Relaxed structures from a DFT study of an ordered monolayer of the aminosilane C15H35NSi (O-H* + R-SiMe2(NMe2) → O-SiMe2R* + HNMe2, R = undecyl) on hydroxylated α-Al2O3(0001), with 15.3 bridging OH per nm²

They can include metastable forms, forms that only their symmetry keeps from distorting, and reference structures, such as a clean host or a free molecule. Many lattices were held, and may come from another functional. Learned potentials proposed many of the starting structures, and made any amorphous part.

A slab (35 Al, 26 C, 71 H, 60 O and 2 Si atoms), relaxed in rev-vdW-DF2 with the first 25 atoms held:
194
Lattice="-9.881 7.7793 0 -2.6948 -7.7793 0 0 0 48" pbc="T T F"
Al -2.694 -7.779 1
Al -3.592 -3.111 1
Al -8.084 -1.556 1
Al -4.49 1.556 1
Al -8.982 3.112 1
O -5.887 -5.154 1.137
O -3.316 -4.77 1.137
O -7.807 -3.214 1.137
O -5.167 -2.522 1.137
O -2.294 -2.043 1.137
O -9.658 -0.966 1.137
O -6.786 -0.487 1.137
O -4.214 -0.102 1.137
O -1.574 0.59 1.137
O -11.277 1.069 1.137
O -8.705 1.453 1.137
O -6.065 2.146 1.137
O -10.557 3.702 1.137
O -7.684 4.181 1.137
O -9.604 6.121 1.137
Al -1.796 -5.186 2.002
Al -6.287 -3.63 2.002
Al -2.694 -0.518 2.002
Al -7.185 1.038 2.002
Al -8.084 5.705 2.002
Al -4.491 -5.704 2.298
Al -0.899 -2.593 2.3
Al -5.389 -1.038 2.301
Al -9.879 0.519 2.3
Al -6.287 3.631 2.301
O -2.911 -6.152 3.298
O -4.886 -4.114 3.301
O -2.078 -3.732 3.302
O -6.569 -2.176 3.3
O -3.803 -1.491 3.305
O -1.297 -0.998 3.295
O -11.055 -0.621 3.296
O -8.305 0.062 3.302
O -5.792 0.551 3.296
O -2.977 0.935 3.29
O -10.276 2.115 3.3
O -7.473 2.483 3.298
O -4.709 3.177 3.294
O -9.205 4.735 3.295
O -6.688 5.229 3.304
Al -3.592 -3.115 4.192
Al -8.082 -1.558 4.192
Al -12.572 0.001 4.165
Al -4.492 1.551 4.168
Al -8.985 3.116 4.178
Al -1.794 -5.181 4.642
Al -6.285 -3.626 4.64
Al -2.693 -0.521 4.643
Al -7.197 1.032 4.64
Al -8.084 5.71 4.643
O -3.296 -4.534 5.528
O -7.815 -3.005 5.492
O -4.971 -2.629 5.496
O -2.453 -2.157 5.533
O -9.467 -1.067 5.541
O -6.996 -0.586 5.525
O -4.215 0.124 5.487
O -1.395 0.5 5.488
O -11.459 0.963 5.494
O -8.714 1.642 5.53
O -5.878 2.032 5.49
O -3.382 2.524 5.507
O -10.386 3.588 5.528
O -7.877 4.055 5.469
O -9.607 6.351 5.483
Al -4.489 -5.679 6.437
Al -5.4 -1.036 6.436
Al -6.297 3.617 6.405
Al -9.899 0.502 6.463
Al -10.754 5.193 6.466
Al -2.728 -7.741 6.735
Al -3.572 -3.067 6.804
Al -8.086 -1.563 6.807
Al -4.484 1.567 6.755
Al -8.977 3.114 6.772
O -4.771 -4.177 7.626
O -4.008 -1.51 7.634
O -1.149 -1.081 7.628
O -11.093 -0.466 7.621
O -5.676 0.478 7.616
O -2.951 1.097 7.629
O -10.15 2.001 7.641
O -9.368 4.668 7.623
O -6.601 5.074 7.574
H -8.603 5.292 7.647
O -3.104 -6.213 7.662
H -2.335 -5.597 7.681
H -6.318 -2.939 7.719
O -6.537 -1.979 7.653
H -3.25 -0.88 7.666
H -7.232 1.704 7.67
O -7.446 2.667 7.668
O -4.892 3.099 7.678
O -2.119 -3.463 7.896
O -8.533 -0.125 7.915
H -4.513 -4.435 8.526
H -0.796 -1.313 8.503
H -11.002 -0.177 8.543
H -5.43 0.097 8.476
H -5.387 2.896 8.492
H -6.478 4.811 8.498
H -2.791 1.317 8.56
H -9.902 1.839 8.566
Si -2.074 -3.311 9.571
Si -8.454 -0.24 9.583
H -3.312 -5.497 9.847
H -7.457 -2.509 9.791
H -10.845 0.826 9.888
H -9.631 3.431 9.902
H -3.67 -1.409 10.015
H -2.002 -0.787 10.027
H -6.821 1.661 9.963
H -5.182 -3.671 10.097
H -9.621 5.167 10.171
H -9.196 -2.611 10.27
C -8.287 -1.984 10.282
C -2.634 -1.65 10.294
H -6.047 0.062 10.269
C -10.227 4.257 10.311
C -6.981 0.645 10.354
C -3.203 -4.577 10.453
C -9.974 0.527 10.507
C -4.578 -4.075 10.934
H -9.637 1.482 10.953
H -4.648 3.317 11.011
H -2.777 1.719 11.077
H -10.711 -1.394 11.243
H -2.629 -4.892 11.346
H -8.022 -1.874 11.348
H -2.657 -7.444 11.394
H -2.583 -1.765 11.391
H -7.196 0.725 11.433
H -10.352 4.101 11.398
H -4.44 -3.212 11.612
C -10.526 -0.377 11.633
C -5.41 -5.128 11.676
H -6.863 3.003 12.049
C -4.12 3.17 11.972
C -11.835 0.141 12.228
H -6.73 -3.598 12.417
H -9.766 -0.495 12.429
H -5.077 1.287 12.467
H -4.894 -5.407 12.615
H -1.853 -0.064 12.619
H -11.671 1.121 12.715
H -9.858 5.951 12.73
C -4.993 2.309 12.881
C -6.388 2.919 13.046
H -9.151 2.823 13.051
H -4.036 -0.797 13.238
C -9.815 6.951 13.202
H -6.288 3.957 13.414
H -2.142 -2.401 13.623
C -1.357 -0.386 13.553
H -7.409 1.098 13.645
H -6.416 -1.413 13.813
H -4.512 2.2 13.873
C -7.32 2.15 13.982
H -11.488 2.848 14.143
C -8.711 2.779 14.067
H -9.203 6.83 14.117
C -2.229 -1.461 14.204
H -1.329 0.512 14.199
H -4.566 -3.031 14.288
C -3.698 -1.043 14.264
H -8.613 3.832 14.397
H -8.868 -1.797 14.513
H -9.828 1.011 14.636
H -3.787 -0.102 14.841
C -4.646 -2.084 14.859
C -6.098 -1.603 14.858
H -7.061 -3.536 14.989
C -9.672 2.045 15.002
H -6.871 2.104 14.994
C -11.023 2.747 15.143
H -1.858 -1.697 15.22
H -6.153 -0.623 15.371
C -7.087 -2.565 15.517
C -8.515 -2.018 15.535
H -10.855 3.779 15.5
H -12.168 0.992 15.754
H -4.335 -2.322 15.894
H -9.208 1.947 16.003
H -6.528 5.047 15.984
C -2.103 -5.752 16.087
H -3.076 -5.238 16.145
H -8.57 -1.079 16.11
H -6.757 -2.772 16.552
H -11.569 1.977 17.107

A slab (35 Al, 15 H and 60 O atoms), relaxed in rev-vdW-DF2 with the first 25 atoms held:
110
Lattice="-9.881 7.7793 0 -2.6948 -7.7793 0 0 0 48" pbc="T T F"
Al -2.694 -7.779 1
Al -3.592 -3.111 1
Al -8.084 -1.556 1
Al -4.49 1.556 1
Al -8.982 3.112 1
O -5.887 -5.154 1.137
O -3.316 -4.77 1.137
O -7.807 -3.214 1.137
O -5.167 -2.522 1.137
O -2.294 -2.043 1.137
O -9.658 -0.966 1.137
O -6.786 -0.487 1.137
O -4.214 -0.102 1.137
O -1.574 0.59 1.137
O -11.277 1.069 1.137
O -8.705 1.453 1.137
O -6.065 2.146 1.137
O -10.557 3.702 1.137
O -7.684 4.181 1.137
O -9.604 6.121 1.137
Al -1.796 -5.186 2.002
Al -6.287 -3.63 2.002
Al -2.694 -0.518 2.002
Al -7.185 1.038 2.002
Al -8.084 5.705 2.002
Al -4.491 -5.704 2.3
Al -0.897 -2.592 2.3
Al -5.389 -1.036 2.3
Al -9.88 0.519 2.302
Al -6.287 3.631 2.301
O -2.913 -6.156 3.3
O -4.89 -4.111 3.298
O -2.078 -3.734 3.298
O -6.569 -2.178 3.298
O -3.811 -1.489 3.299
O -1.296 -0.998 3.296
O -11.061 -0.622 3.299
O -8.303 0.067 3.3
O -5.788 0.556 3.298
O -2.976 0.934 3.298
O -10.279 2.113 3.298
O -7.467 2.489 3.299
O -4.709 3.177 3.3
O -9.201 4.735 3.299
O -6.685 5.224 3.298
Al -3.591 -3.113 4.18
Al -8.082 -1.558 4.181
Al 0 -0.001 4.18
Al -4.49 1.554 4.181
Al -8.981 3.111 4.18
Al -1.798 -5.186 4.641
Al -6.29 -3.63 4.64
Al -2.698 -0.517 4.64
Al -7.188 1.037 4.64
Al -8.086 5.707 4.64
O -3.318 -4.546 5.504
O -7.809 -2.993 5.502
O -4.981 -2.631 5.506
O -2.478 -2.148 5.505
O -9.472 -1.077 5.506
O -6.971 -0.594 5.506
O -4.218 0.12 5.501
O -1.389 0.481 5.505
O -11.462 0.965 5.506
O -8.71 1.676 5.503
O -5.881 2.035 5.507
O -3.377 2.518 5.507
O -10.372 3.593 5.507
O -7.869 4.075 5.506
O -9.607 6.345 5.501
Al -4.49 -5.706 6.434
Al -5.386 -1.039 6.434
Al -9.878 0.517 6.436
Al -6.284 3.629 6.435
Al -10.777 5.186 6.434
Al -2.715 -7.757 6.778
Al -3.615 -3.091 6.778
Al -8.105 -1.535 6.778
Al -4.514 1.575 6.779
Al -9.005 3.134 6.779
O -2.069 -3.583 7.627
O -6.558 -2.029 7.624
O -11.049 -0.473 7.622
O -2.965 1.081 7.621
O -7.458 2.64 7.626
O -3.11 -6.227 7.69
H -2.347 -5.6 7.713
O -4.753 -4.224 7.671
H -6.835 -4.053 7.714
O -4.006 -1.561 7.69
O -1.156 -1.11 7.674
H -3.243 -0.935 7.711
O -8.5 -0.006 7.691
O -5.651 0.443 7.669
H -7.738 0.621 7.716
O -10.142 2.002 7.672
O -4.907 3.105 7.69
O -9.4 4.665 7.69
O -6.546 5.111 7.671
H -8.636 5.291 7.711
H -4.36 -4.517 8.512
H -1.89 -3.331 8.546
H -6.369 -1.793 8.545
H -0.755 -1.408 8.509
H -10.864 -0.231 8.541
H -5.258 0.153 8.511
H -2.771 1.306 8.544
H -9.757 1.712 8.518
H -7.273 2.882 8.546
H -6.149 4.816 8.509
